Relaxed crystal structures

Na5Mg3Ti2S10 (C2/m), relaxed in PBEsol:
{"group": "C2/m", "cell": {"a": 6.306, "b": 18.075, "c": 6.915, "beta": 107.53}, "sites": [["Mg", "2b", 0, 0.5, 0], ["Mg", "4g", 0, 0.2999, 0], ["Ti", "4g", 0, 0.1024, 0], ["Na", "2c", 0, 0, 0.5], ["Na", "4h", 0, 0.2018, 0.5], ["Na", "4h", 0, 0.4023, 0.5], ["S", "4i", 0.2209, 0, 0.2063], ["S", "8j", 0.2313, 0.1939, 0.2153], ["S", "8j", 0.2537, 0.4001, 0.212]]}
